Relaxed structures from a DFT study of B on Si's site next to O on C's site in SiC (P63mc)

They can include metastable forms and reference structures, such as a clean host or a free molecule. Learned potentials proposed many of the starting structures, and made any amorphous part.

A periodic cell (BC199OSi199, charge +1), relaxed in DD-r2SCAN (15.1% exact exchange):
400
Lattice="15.3472 0 0 -7.6736 13.2911 0 0 0 20.0951" pbc="T T T"
Si 0.001 -0.001 -0.001
Si 3.069 0 -0.001
Si 6.137 -0.001 -0.001
Si 9.207 -0.001 -0.001
Si 12.279 -0.001 -0.001
Si -1.534 2.657 0
Si 1.536 2.657 0.002
Si 4.603 2.657 0.002
Si 7.672 2.657 0
Si 10.743 2.657 0
Si -3.069 5.316 -0.002
Si 0.001 5.316 0
Si 3.069 5.317 0.002
Si 6.138 5.316 0
Si 9.208 5.316 -0.002
Si 1.534 7.976 -0.001
Si 4.604 7.976 -0.001
Si -0.001 10.633 -0.001
Si 3.069 10.633 -0.001
Si 6.139 10.633 -0.001
C -1.533 2.655 1.886
C 1.537 2.653 1.89
C 4.602 2.653 1.89
C 7.672 2.655 1.886
C 10.743 2.655 1.885
C 0.001 5.313 1.886
C 3.069 5.314 1.888
C 6.137 5.313 1.886
C 9.207 5.313 1.883
C 12.278 5.313 1.883
C -1.535 7.972 1.884
C 1.535 7.974 1.885
C 4.604 7.974 1.885
C 7.673 7.972 1.884
C 10.743 7.971 1.882
C -6.139 10.63 1.885
C -3.07 10.63 1.885
C -0.001 10.632 1.886
C 3.069 10.632 1.885
C 6.14 10.632 1.886
C -7.672 13.289 1.887
C -4.604 13.287 1.888
C -1.537 13.289 1.887
C 1.533 13.289 1.886
C 4.606 13.289 1.886
Si 0.001 1.769 2.516
Si 3.069 1.765 2.52
Si 6.137 1.769 2.516
Si 9.207 1.77 2.512
Si 12.278 1.77 2.512
Si -1.534 4.427 2.511
Si 1.536 4.426 2.516
Si 4.603 4.426 2.516
Si 7.672 4.427 2.511
Si 10.743 4.427 2.51
Si -3.069 7.084 2.508
Si 0.001 7.085 2.511
Si 3.069 7.087 2.512
Si 6.137 7.085 2.511
Si 9.207 7.084 2.508
Si -4.604 9.742 2.507
Si -1.535 9.744 2.51
Si 1.534 9.746 2.512
Si 4.604 9.746 2.512
Si 7.673 9.744 2.51
Si -6.139 12.402 2.513
Si -3.07 12.402 2.513
Si -0.003 12.404 2.516
Si 3.069 12.404 2.513
Si 6.141 12.404 2.516
C 0.003 1.767 4.41
C 3.069 1.755 4.422
C 6.135 1.767 4.41
C 9.207 1.769 4.404
C 12.279 1.769 4.404
C -1.533 4.425 4.403
C 1.537 4.421 4.409
C 4.601 4.421 4.409
C 7.671 4.425 4.403
C 10.743 4.425 4.402
C -3.069 7.082 4.401
C 0.002 7.083 4.403
C 3.069 7.086 4.404
C 6.136 7.083 4.403
C 9.207 7.082 4.401
C -4.604 9.738 4.403
C -1.535 9.74 4.407
C 1.533 9.746 4.405
C 4.605 9.746 4.405
C 7.674 9.74 4.407
C -6.138 12.396 4.412
C -3.071 12.396 4.412
C -0.006 12.405 4.412
C 3.069 12.404 4.406
C 6.145 12.405 4.412
Si 0.007 0.001 5.036
Si 6.132 0.001 5.036
Si 9.206 -0.001 5.026
Si 12.279 -0.001 5.026
Si 1.536 2.649 5.036
Si 4.602 2.649 5.036
Si 7.672 2.654 5.025
Si 10.743 2.654 5.023
Si 13.814 2.654 5.025
Si 0.002 5.309 5.023
Si 3.069 5.313 5.025
Si 6.136 5.309 5.023
Si 9.207 5.308 5.02
Si 12.279 5.308 5.02
Si -1.533 7.964 5.018
Si 1.535 7.972 5.022
Si 4.603 7.972 5.022
Si 7.671 7.964 5.018
Si 10.743 7.962 5.016
Si -3.07 10.622 5.014
Si -0.001 10.631 5.023
Si 3.069 10.632 5.023
Si 6.139 10.631 5.023
Si 9.208 10.622 5.014
Si -4.604 13.272 5.035
C 0.02 0.002 6.933
C 6.118 0.002 6.933
C 9.203 -0.001 6.912
C 12.283 -0.001 6.912
C 1.544 2.642 6.925
C 4.594 2.642 6.925
C -1.53 2.652 6.91
C 7.668 2.652 6.91
C 10.743 2.652 6.908
C 0.005 5.307 6.909
C 3.069 5.316 6.91
C 6.134 5.307 6.909
C 9.206 5.306 6.907
C 12.28 5.306 6.907
C -1.531 7.962 6.905
C 1.534 7.974 6.908
C 4.604 7.974 6.908
C 7.67 7.962 6.905
C 10.743 7.958 6.904
C -3.072 10.614 6.921
C -0.007 10.631 6.911
C 3.069 10.633 6.91
C 6.145 10.631 6.911
C 9.21 10.614 6.921
C -4.604 13.244 6.954
Si 7.664 0.883 7.543
Si 10.743 0.882 7.538
Si 13.821 0.883 7.543
Si 0.005 3.534 7.539
Si 3.069 3.549 7.545
Si 6.133 3.534 7.539
Si 9.206 3.534 7.536
Si 12.28 3.534 7.536
Si -1.531 6.188 7.534
Si 1.535 6.202 7.537
Si 4.603 6.202 7.537
Si 7.67 6.188 7.534
Si 10.743 6.183 7.532
Si -3.066 8.829 7.526
Si 9.205 8.829 7.526
Si -0.001 8.856 7.534
Si 3.069 8.861 7.536
Si 6.139 8.856 7.534
Si -4.604 11.469 7.485
Si -1.537 11.52 7.531
Si 1.532 11.519 7.535
Si 4.606 11.519 7.535
Si 7.676 11.52 7.531
Si 1.567 0.877 7.588
Si 4.572 0.877 7.588
O -4.604 11.209 9.307
C 7.638 0.878 9.431
C 10.743 0.879 9.428
C 13.848 0.878 9.431
C 0.007 3.534 9.429
C 6.131 3.534 9.429
C 9.204 3.532 9.427
C 12.281 3.532 9.427
C 3.069 3.566 9.435
C -1.533 6.19 9.425
C 1.532 6.209 9.428
C 4.606 6.209 9.428
C 7.671 6.19 9.425
C 10.743 6.184 9.423
C -3.072 8.832 9.418
C 9.21 8.832 9.418
C -0.008 8.863 9.425
C 3.069 8.865 9.426
C 6.146 8.863 9.425
C -1.589 11.523 9.42
C 1.521 11.52 9.425
C 4.617 11.52 9.425
C 7.727 11.523 9.42
C 1.665 0.856 9.499
C 4.474 0.856 9.499
Si 9.194 0.001 10.049
Si 12.292 0.001 10.049
Si 10.743 2.651 10.049
Si 9.205 5.302 10.048
Si 12.281 5.302 10.048
Si -1.525 7.955 10.048
Si 1.534 7.98 10.048
Si 4.604 7.98 10.048
Si 7.664 7.955 10.048
Si -3.045 10.567 10.035
Si -0.013 10.633 10.047
Si 3.069 10.636 10.047
Si 6.151 10.633 10.047
Si 9.183 10.567 10.035
Si 0.059 0.012 10.065
Si 6.079 0.012 10.065
Si -1.528 2.652 10.051
Si 1.548 2.674 10.064
Si 4.59 2.674 10.064
Si 7.666 2.652 10.051
Si 0.006 5.313 10.051
Si 3.069 5.333 10.053
Si 6.132 5.313 10.051
Si 10.743 7.941 10.05
B 3.069 0.448 10.214
C 3.069 0.051 11.795
C 0.001 0.01 11.933
C 6.137 0.01 11.933
C 9.205 0.004 11.931
C 12.281 0.004 11.931
C -1.534 2.662 11.933
C 1.533 2.68 11.941
C 4.606 2.68 11.941
C 7.672 2.662 11.933
C 10.743 2.658 11.932
C -3.07 5.315 11.931
C -0.002 5.325 11.933
C 3.069 5.33 11.935
C 6.14 5.325 11.933
C 9.208 5.315 11.931
C -1.54 7.98 11.927
C 1.532 7.983 11.93
C 4.606 7.983 11.93
C 7.678 7.98 11.927
C 10.743 7.971 11.927
C -0.009 10.641 11.924
C 3.069 10.64 11.929
C 6.147 10.641 11.924
C -6.108 10.651 11.887
C -3.101 10.651 11.887
Si -1.54 9.754 12.546
Si 7.679 9.754 12.546
Si -6.119 12.443 12.51
Si -3.089 12.443 12.51
Si 0.001 1.784 12.564
Si 3.069 1.801 12.557
Si 6.137 1.784 12.564
Si 9.207 1.775 12.562
Si 12.278 1.775 12.562
Si -1.534 4.434 12.563
Si 1.534 4.448 12.568
Si 4.605 4.448 12.568
Si 7.672 4.434 12.563
Si 10.743 4.429 12.562
Si -3.069 7.085 12.561
Si 0 7.096 12.562
Si 3.069 7.1 12.563
Si 6.139 7.096 12.562
Si 9.207 7.085 12.561
Si -4.604 9.741 12.553
Si 1.533 9.754 12.558
Si 4.606 9.754 12.558
Si -0.003 12.413 12.56
Si 3.069 12.411 12.559
Si 6.142 12.413 12.56
C 0.001 1.779 14.449
C 3.069 1.776 14.443
C 6.137 1.779 14.449
C -3.07 7.09 14.447
C -0.002 7.096 14.449
C 6.14 7.096 14.449
C 9.209 7.09 14.447
C -4.604 9.749 14.435
C -1.544 9.756 14.434
C 1.532 9.754 14.446
C 4.607 9.754 14.446
C 7.682 9.756 14.434
C -6.127 12.414 14.413
C -3.082 12.414 14.413
C -0.003 12.41 14.446
C 3.069 12.41 14.448
C 6.142 12.41 14.446
C 9.207 1.776 14.45
C 12.278 1.776 14.45
C -1.534 4.434 14.451
C 1.535 4.44 14.454
C 4.603 4.44 14.454
C 7.673 4.434 14.451
C 10.743 4.432 14.45
C 3.069 7.097 14.451
Si 0.006 0.004 15.059
Si 3.069 0.006 15.061
Si 6.132 0.004 15.059
Si 9.207 0.004 15.071
Si 12.279 0.004 15.071
Si -1.535 2.662 15.073
Si 1.534 2.666 15.071
Si 4.604 2.666 15.071
Si 7.673 2.662 15.073
Si 10.743 2.66 15.073
Si -3.07 5.318 15.073
Si -0.001 5.323 15.075
Si 3.069 5.325 15.076
Si 6.14 5.323 15.075
Si 9.208 5.318 15.073
Si -4.604 7.976 15.068
Si -1.538 7.98 15.067
Si 1.534 7.981 15.072
Si 4.605 7.981 15.072
Si 7.676 7.98 15.067
Si -6.134 10.644 15.056
Si -3.075 10.644 15.056
Si -0.004 10.639 15.066
Si 3.069 10.639 15.07
Si 6.142 10.639 15.066
C 0.004 0.001 16.946
C 3.069 0.003 16.946
C 6.134 0.001 16.946
C -6.137 10.639 16.943
C -3.071 10.639 16.943
C -0.003 10.635 16.95
C 6.141 10.635 16.95
C 9.207 0.002 16.954
C 12.279 0.002 16.954
C -1.534 2.66 16.956
C 1.536 2.662 16.954
C 4.602 2.662 16.954
C 7.672 2.66 16.956
C 10.743 2.66 16.956
C -3.07 5.319 16.955
C -0.001 5.32 16.957
C 3.069 5.321 16.958
C 6.139 5.32 16.957
C 9.208 5.319 16.955
C -4.604 7.978 16.95
C -1.536 7.98 16.95
C 1.534 7.979 16.955
C 4.604 7.979 16.955
C 7.674 7.98 16.95
C 3.069 10.635 16.953
Si 1.536 0.889 17.58
Si 4.603 0.889 17.58
Si 7.671 0.887 17.58
Si 10.743 0.887 17.584
Si 13.815 0.887 17.58
Si 0 3.547 17.585
Si 3.069 3.548 17.585
Si 6.138 3.547 17.585
Si 9.208 3.545 17.585
Si 12.278 3.545 17.585
Si -1.535 6.206 17.583
Si 1.534 6.206 17.586
Si 4.604 6.206 17.586
Si 7.674 6.206 17.583
Si 10.743 6.205 17.582
Si -3.07 8.866 17.578
Si -0.001 8.864 17.582
Si 3.069 8.864 17.584
Si 6.139 8.864 17.582
Si 9.208 8.866 17.578
Si -4.604 11.523 17.578
Si -1.537 11.522 17.578
Si 1.533 11.52 17.582
Si 4.605 11.52 17.582
Si 7.675 11.522 17.578
C 1.535 0.886 19.473
C 4.603 0.886 19.473
C 7.671 0.885 19.472
C 10.743 0.885 19.475
C 13.814 0.885 19.472
C 0.001 3.544 19.475
C 3.069 3.545 19.476
C 6.137 3.544 19.475
C 9.207 3.543 19.474
C 12.278 3.543 19.474
C -1.535 6.203 19.473
C 1.535 6.204 19.476
C 4.604 6.204 19.476
C 7.673 6.203 19.473
C 10.743 6.203 19.472
C -3.07 8.862 19.47
C -0.001 8.862 19.473
C 3.069 8.862 19.474
C 6.139 8.862 19.473
C 9.208 8.862 19.47
C -4.604 11.519 19.47
C -1.536 11.519 19.471
C 1.534 11.518 19.473
C 4.605 11.518 19.473
C 7.675 11.519 19.471
Si -4.604 7.975 20.09
Si -1.535 7.975 20.092
Si 7.673 7.975 20.092
Si -6.139 10.633 20.092
Si -3.07 10.633 20.092

A periodic cell (BC199OSi199, net moment 1 μB), relaxed in DD-r2SCAN (15.1% exact exchange):
400
Lattice="15.3472 0 0 -7.6736 13.2911 0 0 0 20.0951" pbc="T T T"
Si -0.001 0.002 -0.001
Si 3.068 0.001 -0.002
Si 6.138 0 -0.001
Si 9.208 0.001 0.002
Si 12.278 0.002 0.003
Si -1.535 2.659 0
Si 7.674 2.658 0
Si 10.744 2.658 0.003
Si -3.069 5.316 -0.001
Si 6.139 5.317 -0.002
Si 9.21 5.316 0
Si -4.603 7.974 -0.001
Si -1.535 7.974 -0.002
Si 4.604 7.976 -0.002
Si 7.674 7.976 0
Si -6.139 10.635 -0.001
Si -3.07 10.633 -0.001
Si -0.001 10.633 -0.001
Si 3.069 10.634 0
Si 6.139 10.635 0
C 0.001 0.004 1.887
C 3.069 0.002 1.886
C 6.139 0.001 1.884
C 9.21 0.002 1.888
C 12.281 0.005 1.89
C -1.531 2.661 1.888
C 1.536 2.66 1.885
C 4.606 2.66 1.884
C 7.677 2.659 1.886
C 10.748 2.659 1.89
C -3.066 5.317 1.887
C 0.002 5.318 1.885
C 3.072 5.319 1.882
C 6.142 5.318 1.883
C 9.212 5.317 1.886
C -4.602 7.975 1.886
C -1.534 7.975 1.886
C 1.536 7.977 1.884
C 4.607 7.977 1.883
C 7.676 7.977 1.885
C -6.138 10.636 1.886
C -3.069 10.634 1.885
C 0 10.634 1.884
C 3.071 10.636 1.886
C 6.141 10.637 1.886
Si 0.002 1.775 2.516
Si 3.072 1.774 2.511
Si 6.142 1.773 2.512
Si 9.213 1.774 2.518
Si 12.284 1.777 2.524
Si -1.532 4.432 2.516
Si 1.538 4.433 2.509
Si 4.608 4.433 2.51
Si 7.677 4.432 2.513
Si 10.746 4.431 2.518
Si -3.068 7.088 2.516
Si 0.002 7.091 2.511
Si 3.073 7.092 2.51
Si 6.142 7.091 2.512
Si 9.21 7.09 2.514
Si -4.604 9.748 2.514
Si -1.534 9.748 2.513
Si 7.675 9.749 2.514
Si 1.537 9.75 2.512
Si 4.606 9.75 2.513
Si -6.139 12.408 2.516
Si -3.069 12.406 2.513
Si 0.002 12.407 2.513
Si 3.073 12.409 2.518
Si 6.14 12.409 2.518
C 0.007 1.778 4.412
C 3.075 1.776 4.406
C 6.145 1.774 4.403
C 9.218 1.776 4.409
C 12.293 1.782 4.423
C -1.527 4.434 4.412
C 1.542 4.435 4.403
C 4.611 4.433 4.401
C 7.679 4.432 4.404
C 10.749 4.431 4.409
C -3.066 7.086 4.409
C 0.005 7.092 4.406
C 3.075 7.094 4.401
C 6.143 7.092 4.403
C 9.211 7.089 4.405
C -4.604 9.748 4.405
C -1.533 9.748 4.404
C 1.539 9.753 4.403
C 4.608 9.752 4.404
C 7.675 9.75 4.405
C -6.14 12.41 4.409
C -3.069 12.407 4.404
C 0.002 12.407 4.403
C 3.077 12.413 4.409
C 6.142 12.411 4.409
Si -0.003 0.005 5.037
Si 3.071 0.002 5.025
Si 6.142 0.002 5.024
Si 9.212 0.003 5.028
Si 12.286 0.007 5.042
Si -1.519 2.668 5.046
Si 1.543 2.664 5.018
Si 4.614 2.662 5.021
Si 7.682 2.66 5.026
Si 10.753 2.662 5.042
Si -3.067 5.312 5.037
Si 0.008 5.322 5.018
Si 3.08 5.323 5.018
Si 6.147 5.32 5.023
Si 9.213 5.317 5.028
Si -4.602 7.974 5.027
Si -1.533 7.976 5.025
Si 1.542 7.982 5.021
Si 4.61 7.981 5.023
Si 7.677 7.978 5.025
Si -6.139 10.636 5.027
Si -3.069 10.634 5.025
Si 0.002 10.636 5.024
Si 3.075 10.64 5.026
Si 6.142 10.638 5.028
C -0.009 0.015 6.926
C 3.068 0.007 6.91
C 6.14 0.001 6.908
C 9.209 0.001 6.909
C 12.288 0.017 6.925
C 1.55 2.67 6.919
C 4.617 2.662 6.905
C 7.684 2.659 6.91
C 10.762 2.66 6.925
C -3.062 5.303 6.926
C 0.017 5.325 6.919
C 3.083 5.325 6.904
C 6.149 5.32 6.907
C 9.216 5.315 6.911
C -4.601 7.972 6.911
C -1.53 7.972 6.91
C 1.543 7.985 6.905
C 4.611 7.982 6.907
C 7.678 7.978 6.909
C -6.14 10.638 6.911
C -3.07 10.633 6.91
C 0.001 10.634 6.908
C 3.075 10.643 6.91
C 6.141 10.641 6.911
C -1.494 2.683 6.96
Si 1.531 0.888 7.533
Si 4.608 0.889 7.536
Si 7.676 0.887 7.539
Si 6.154 3.548 7.537
Si 9.221 3.543 7.549
Si 0.043 3.57 7.497
Si 3.097 3.557 7.529
Si -1.536 6.199 7.533
Si 1.559 6.221 7.529
Si 4.62 6.212 7.535
Si 7.684 6.205 7.539
Si 10.751 6.196 7.545
Si -3.068 8.859 7.537
Si 0.004 8.863 7.536
Si 3.079 8.873 7.537
Si 6.146 8.87 7.539
Si 9.212 8.863 7.539
Si -4.606 11.522 7.537
Si -1.535 11.52 7.537
Si 1.536 11.522 7.539
Si 4.608 11.532 7.549
Si 7.671 11.53 7.545
Si 10.742 0.886 7.55
Si 13.81 0.915 7.601
Si 12.301 3.529 7.601
O 0.293 3.714 9.292
C 1.507 0.931 9.419
C 4.599 0.891 9.425
C 7.666 0.884 9.428
C 10.722 0.875 9.432
C 6.149 3.548 9.426
C 9.216 3.538 9.434
C 3.095 3.561 9.419
C -1.51 6.157 9.419
C 1.561 6.217 9.419
C 4.621 6.213 9.424
C 7.686 6.206 9.428
C 10.766 6.179 9.431
C -3.064 8.849 9.426
C 0.001 8.855 9.425
C 3.077 8.868 9.426
C 6.147 8.871 9.428
C 9.214 8.865 9.428
C -4.612 11.531 9.426
C -1.539 11.517 9.426
C 1.529 11.514 9.428
C 4.602 11.53 9.434
C 7.664 11.552 9.431
C 13.777 0.985 9.491
C 12.345 3.465 9.491
Si 3.059 0.015 10.047
Si 6.135 -0.001 10.048
Si 1.603 2.669 10.036
Si 4.623 2.66 10.049
Si 3.097 5.333 10.049
Si 6.153 5.32 10.048
Si 0.043 5.371 10.036
Si -1.528 7.959 10.047
Si 1.545 7.991 10.049
Si 4.614 7.986 10.048
Si 7.679 7.979 10.049
Si 10.749 7.96 10.049
Si -3.073 10.631 10.047
Si -0.003 10.631 10.048
Si 9.198 10.646 10.049
Si 12.27 0.033 10.071
Si 15.3 0.05 10.059
Si 10.767 2.636 10.071
Si 7.682 2.657 10.05
Si 9.219 5.307 10.051
Si 12.297 5.252 10.059
Si 3.072 10.642 10.05
Si 6.135 10.648 10.051
Si 1.526 13.287 10.052
B 13.354 2.395 10.251
C 13.771 2.635 11.831
C 3.058 0.003 11.925
C 15.338 0.003 11.932
C 1.508 2.675 11.887
C 4.598 2.66 11.928
C 7.664 2.655 11.934
C 10.718 2.653 11.947
C 0.001 5.286 11.887
C 3.072 5.319 11.928
C 6.14 5.317 11.931
C 9.207 5.315 11.934
C 12.275 5.308 11.932
C -1.538 7.964 11.925
C 1.533 7.97 11.928
C 4.605 7.977 11.931
C 7.674 7.976 11.932
C 10.743 7.97 11.931
C -3.075 10.63 11.929
C -0.007 10.627 11.931
C 3.062 10.628 11.934
C 6.136 10.634 11.934
C 9.204 10.636 11.931
C -1.544 13.289 11.931
C 1.524 13.285 11.936
C 4.587 13.273 11.947
Si -0.049 1.787 12.513
Si 3.057 1.775 12.541
Si 12.266 1.766 12.526
Si -1.547 4.381 12.513
Si 1.534 4.431 12.55
Si -0.005 7.078 12.541
Si 6.133 1.77 12.56
Si 9.198 1.768 12.567
Si 4.607 4.432 12.559
Si 7.675 4.427 12.561
Si 10.736 4.42 12.562
Si -3.073 7.077 12.556
Si 3.072 7.092 12.559
Si 6.14 7.09 12.56
Si 9.207 7.085 12.559
Si -4.61 9.744 12.557
Si -1.54 9.741 12.557
Si 1.529 9.744 12.56
Si 7.669 9.748 12.559
Si 4.601 9.75 12.561
Si -6.152 12.409 12.556
Si -3.078 12.404 12.557
Si -0.008 12.401 12.561
Si 3.06 12.399 12.567
Si 6.126 12.405 12.562
C -0.013 1.778 14.42
C 3.056 1.776 14.433
C 6.131 1.77 14.45
C 12.266 1.766 14.442
C -1.537 4.417 14.42
C 1.532 4.429 14.435
C 4.602 4.431 14.447
C -3.073 7.084 14.446
C -0.004 7.076 14.433
C 3.068 7.088 14.447
C -4.609 9.745 14.448
C -1.54 9.742 14.446
C 1.529 9.742 14.45
C -6.146 12.406 14.446
C -3.077 12.404 14.446
C 9.198 1.767 14.456
C 7.67 4.428 14.451
C 10.738 4.427 14.452
C 6.137 7.088 14.45
C 9.205 7.087 14.45
C 4.6 9.746 14.451
C 7.67 9.746 14.45
C -0.009 12.401 14.451
C 3.059 12.4 14.456
C 6.133 12.404 14.452
Si 3.061 0.001 15.063
Si 12.269 0.001 15.067
Si 15.339 0.006 15.058
Si 1.519 2.656 15.055
Si 4.596 2.658 15.064
Si 7.668 2.656 15.072
Si 10.739 2.652 15.067
Si 13.8 2.652 15.056
Si -0.01 5.305 15.055
Si 3.066 5.315 15.066
Si 6.138 5.316 15.07
Si 9.207 5.314 15.071
Si 12.278 5.308 15.058
Si -1.539 7.968 15.063
Si 1.53 7.969 15.065
Si 4.602 7.975 15.07
Si 7.672 7.974 15.071
Si 10.74 7.971 15.068
Si -3.075 10.63 15.067
Si -0.006 10.629 15.07
Si 3.064 10.631 15.072
Si 6.135 10.634 15.071
Si 9.204 10.633 15.068
Si -1.541 13.289 15.07
Si 1.527 13.288 15.074
C 3.066 0.002 16.95
C 15.344 0.003 16.948
C 1.529 2.657 16.944
C 13.808 2.656 16.947
C -0.004 5.313 16.944
C 12.278 5.313 16.948
C -1.536 7.972 16.95
C 6.135 -0.001 16.955
C 4.599 2.657 16.95
C 7.669 2.657 16.957
C 10.739 2.656 16.956
C 3.066 5.315 16.95
C 6.136 5.316 16.955
C 9.206 5.315 16.956
C 1.53 7.971 16.95
C 4.602 7.974 16.955
C 7.672 7.974 16.956
C 10.742 7.973 16.954
C -3.072 10.632 16.953
C -0.003 10.631 16.955
C 3.066 10.631 16.957
C 6.136 10.633 16.956
C 9.206 10.633 16.954
C 1.53 13.289 16.959
C 4.6 13.289 16.956
Si 1.53 0.887 17.578
Si 4.6 0.886 17.581
Si 7.67 0.885 17.585
Si 10.74 0.885 17.584
Si 13.808 0.886 17.58
Si -0.006 3.542 17.576
Si 3.064 3.543 17.577
Si 6.135 3.543 17.582
Si 9.207 3.543 17.584
Si 12.275 3.542 17.58
Si -1.537 6.199 17.578
Si 1.53 6.2 17.577
Si 4.602 6.202 17.581
Si 7.673 6.202 17.583
Si 10.743 6.2 17.58
Si -3.071 8.859 17.58
Si -0.003 8.859 17.581
Si 3.066 8.859 17.582
Si 6.137 8.861 17.583
Si 9.207 8.861 17.582
Si -4.607 11.52 17.58
Si -1.538 11.518 17.582
Si 1.532 11.518 17.585
Si 4.601 11.519 17.584
Si 7.671 11.522 17.58
C 1.534 0.887 19.471
C 4.603 0.887 19.473
C 7.672 0.886 19.476
C 10.742 0.886 19.477
C 13.812 0.887 19.474
C -0.001 3.544 19.471
C 3.068 3.544 19.47
C 6.138 3.544 19.474
C 9.209 3.544 19.476
C 12.278 3.544 19.474
C -1.535 6.202 19.471
C 1.533 6.202 19.47
C 4.604 6.203 19.472
C 7.674 6.203 19.475
C 10.744 6.202 19.473
C -3.069 8.861 19.472
C -0.001 8.86 19.473
C 3.068 8.861 19.474
C 6.139 8.862 19.475
C 9.209 8.862 19.474
C -4.605 11.52 19.472
C -1.536 11.519 19.474
C 1.533 11.519 19.476
C 4.603 11.52 19.476
C 7.673 11.521 19.473
Si 1.534 2.659 20.092
Si 4.603 2.659 20.093
Si -0.001 5.316 20.092
Si 3.069 5.317 20.091
Si 1.534 7.975 20.093
